Relaxed surfaces of SnO (P31c)

Miller indices refer to the conventional cell with roughly a = 7.5 Å, c = 6.3 Å. A slab's termination, or an adsorbate's site, needn't be the most stable one. Unless it was free, the lattice is the bulk crystal's, which may come from another functional.

A (10-10) slab (16 O and 16 Sn atoms), relaxed in r2SCAN+rVV10 with the first 10 atoms held:
32
Lattice="6.1547 0 0 0 7.5317 0 0 0 27.0718" pbc="T T F"
Sn 0.159 2.035 11.398
O 1.993 2.954 11.961
O 5.07 2.954 12.845
Sn 3.236 2.035 13.409
Sn 3.236 5.643 13.663
O 3.122 3.766 14.578
Sn 6.094 3.766 14.578
O 5.07 5.672 14.741
Sn 0.159 7.385 14.669
O 1.993 6.437 15.183
Sn 3.222 1.852 7.116
Sn 5.516 7.278 7.854
O 3.378 7.484 7.979
O 5.147 1.877 8.13
Sn 0.173 3.601 8.134
O 2.024 2.673 8.639
O 5.097 6.495 9.755
O 1.987 5.653 10.021
Sn 3.173 7.383 10.084
O 0.055 3.759 10.219
Sn 3.027 3.761 10.231
Sn 0.207 5.618 11.181
O 5.056 2.662 16.132
Sn 3.257 3.62 16.648
O 0.094 0.013 16.734
Sn 3.028 0.035 16.758
O 2.002 1.966 16.763
Sn 0.088 1.858 17.73
Sn 0.229 5.723 17.77
O 2.033 6.664 18.436
O 4.954 6.361 19.045
Sn 3.293 5.368 19.483

A (10-10) slab (16 O and 16 Sn atoms), relaxed in r2SCAN+rVV10:
32
Lattice="6.1547 0 0 0 7.5317 0 0 0 26.4417" pbc="T T F"
O 5.481 7 7.496
Sn 3.295 1.864 7.828
Sn 3.998 5.796 8.049
O 2.957 7.518 8.728
O 5.091 1.991 8.927
Sn 0.225 3.659 8.913
Sn 0.106 0.222 9.172
O 2.064 2.731 9.409
O 4.801 6.288 10.24
Sn 2.985 7.379 10.831
O 1.816 5.607 10.861
O 6.107 3.679 10.993
Sn 2.915 3.743 11.092
Sn 6.076 5.568 11.858
Sn 0.002 1.972 12.215
O 1.837 2.884 12.77
O 4.914 2.884 13.671
Sn 3.079 1.972 14.227
Sn 2.998 5.568 14.584
Sn 5.992 3.743 15.349
O 3.029 3.679 15.449
O 4.893 5.607 15.581
Sn 6.062 7.379 15.61
O 1.724 6.288 16.202
O 5.142 2.731 17.033
Sn 3.183 0.222 17.27
O 2.013 1.991 17.515
Sn 3.303 3.659 17.529
O 6.035 7.518 17.714
Sn 0.921 5.796 18.393
Sn 0.218 1.864 18.613
O 2.403 7 18.946

A (11-20) slab (24 O and 24 Sn atoms), relaxed in r2SCAN+rVV10 with the first 16 atoms held:
48
Lattice="6.1547 0 0 0 13.0454 0 0 0 23.7003" pbc="T T F"
O 3.122 2.174 10.906
Sn 6.094 2.174 10.906
O 0.045 10.871 10.906
Sn 3.016 10.871 10.906
Sn 3.236 4.258 11.052
Sn 0.159 8.788 11.052
O 5.07 0.442 11.717
O 1.993 12.604 11.717
O 5.07 3.743 12
O 1.993 9.302 12
Sn 3.236 1.006 12.637
Sn 0.159 12.04 12.637
O 1.993 4.185 12.766
Sn 0.159 5.263 12.794
Sn 3.236 7.782 12.794
O 5.07 8.86 12.766
Sn 2.344 4.541 6.829
Sn 5.422 8.504 6.829
O 0.239 4.367 7.121
O 3.316 8.678 7.121
Sn 0.108 2.283 7.273
Sn 3.185 10.763 7.273
O 2.067 2.771 8.107
O 1.941 6.133 8.125
O 5.019 6.913 8.125
O 5.145 10.275 8.107
Sn 0.09 5.451 8.946
Sn 3.168 7.594 8.946
Sn 3.249 1.301 8.996
O 5.061 2.402 8.997
O 1.983 10.643 8.997
Sn 0.171 11.744 8.996
Sn 0.246 2.333 14.687
O 0.083 4.41 14.669
Sn 3.053 4.485 14.695
O 3.16 8.636 14.669
Sn 6.131 8.56 14.695
Sn 3.323 10.712 14.687
O 2.051 2.849 15.715
O 2.018 6.044 15.725
O 5.095 7.001 15.725
O 5.129 10.197 15.715
Sn 3.317 1.269 16.132
O 4.963 2.356 16.116
O 1.886 10.689 16.116
Sn 0.239 11.776 16.132
Sn 0.127 5.415 16.521
Sn 3.204 7.631 16.521

A (21-30) slab (40 O and 40 Sn atoms), relaxed in r2SCAN+rVV10 with the first 32 atoms held:
80
Lattice="6.1547 0 0 0 19.9271 0 0 0 27.6514" pbc="T T F"
Sn 3.236 7.72 11.776
O 1.993 2.936 12.048
Sn 3.236 17.73 12.071
Sn 0.159 5.745 12.156
O 3.122 15.657 12.321
Sn 6.094 15.657 12.321
O 5.07 2.647 12.883
Sn 3.236 1.594 13.115
O 0.045 11.387 13.142
Sn 3.016 11.387 13.142
O 5.07 17.405 13.099
O 5.07 14.109 13.445
O 1.993 13.241 13.612
Sn 0.159 19.047 13.591
Sn 0.159 9.369 13.68
O 1.993 17.983 13.767
Sn 3.236 14.837 14.241
Sn 3.236 4.92 14.536
O 1.993 10.053 14.514
Sn 0.159 12.861 14.621
O 3.122 2.847 14.786
Sn 6.094 2.847 14.786
O 5.07 9.764 15.349
O 5.07 4.594 15.564
Sn 3.236 8.71 15.581
O 0.045 18.504 15.608
Sn 3.016 18.504 15.608
O 5.07 1.299 15.91
O 1.993 0.431 16.077
Sn 0.159 6.237 16.057
Sn 0.159 16.486 16.145
O 1.993 5.173 16.232
Sn 5.411 1.086 7.119
Sn 3.244 3.429 7.133
O 3.3 1.357 7.388
Sn 2.338 17.2 7.874
O 5.192 3.047 8.052
O 0.234 17.075 8.197
Sn 0.166 4.727 8.614
Sn 0.11 15.056 8.741
O 4.997 19.735 8.721
O 2.049 3.76 8.828
O 1.929 18.999 8.858
Sn 3.16 0.659 9.39
Sn 5.473 8.425 9.53
O 2.068 15.701 9.464
Sn 3.158 10.625 9.595
O 3.361 8.553 9.815
Sn 0.086 18.47 9.797
O 5.062 15.521 10.406
O 5.123 10.363 10.505
Sn 3.253 14.432 10.617
O 0.065 4.261 10.653
Sn 3.012 4.292 10.705
O 5.114 7.026 11.048
O 1.986 6.146 11.139
Sn 0.181 11.932 11.119
Sn 0.157 2.247 11.218
O 1.973 10.81 11.318
Sn 3.239 2.003 16.671
Sn 3.317 11.937 16.895
O 1.977 17.204 17.017
Sn 0.137 0.036 17.118
Sn 6.121 9.81 17.305
O 3.149 9.896 17.264
O 4.902 16.856 17.554
Sn 3.257 15.814 17.858
O 5.123 11.615 17.999
O 0.077 5.701 18.052
Sn 3.04 5.766 18.095
Sn 0.221 13.251 18.084
O 1.885 12.215 18.302
Sn 0.252 3.642 18.406
O 5.08 8.461 18.591
O 2.001 7.513 18.786
Sn 3.189 9.218 19.266
O 2.052 4.315 19.351
Sn 0.104 7.038 19.671
O 4.978 3.795 19.825
Sn 3.299 2.75 19.934

A (10-11) slab (24 O and 24 Sn atoms), relaxed in r2SCAN+rVV10 with the first 16 atoms held:
48
Lattice="7.5317 0 0 3.7659 8.9681 0 0 0 26.4724" pbc="T T F"
O 3.766 1.612 11.616
Sn 9.263 6.233 11.643
Sn 5.654 6.049 11.817
O 4.86 4.09 11.956
Sn 1.889 1.025 12.327
O 7.532 5.306 12.363
Sn 5.497 0.84 12.501
O 8.343 7.902 12.59
O 1.86 3.068 12.921
Sn 3.766 3.651 13.778
Sn 7.678 3.868 13.875
O 5.626 6.523 13.891
O 4.577 1.689 14.222
Sn 7.532 7.345 14.524
Sn 3.912 7.429 14.746
O 8.626 5.501 14.856
Sn 5.004 5.524 7.137
Sn 5.591 1.451 7.453
O 6.836 6.284 7.641
Sn 8.763 5.326 7.823
O 7.49 0.668 7.945
O 8.873 8.538 8.25
Sn 1.715 1.677 8.293
O 4.012 6.683 8.354
O 8.07 3.45 8.45
Sn 7.1 7.814 9.09
O 5.526 2.337 9.392
Sn 10.695 8.201 9.397
O 8.401 6.265 9.744
Sn 3.853 3.231 10.297
O 1.18 1.53 10.362
Sn 7.264 3.098 10.376
O 3.783 5.739 15.934
Sn 5.489 1.344 16.071
Sn 1.609 1.21 16.376
O 4.83 8.151 16.575
Sn 5.614 5.129 16.848
Sn 9.498 5.15 16.767
O 4.944 3.148 17.031
O 3.609 0.843 17.209
O 9.521 7.189 17.559
O 0.967 1.744 18.207
Sn 3.935 7.517 18.387
O 4.602 5.659 18.531
Sn 7.985 8.208 18.572
Sn 3.945 2.494 18.743
O 5.452 0.921 19.043
Sn 7.44 1.148 19.812
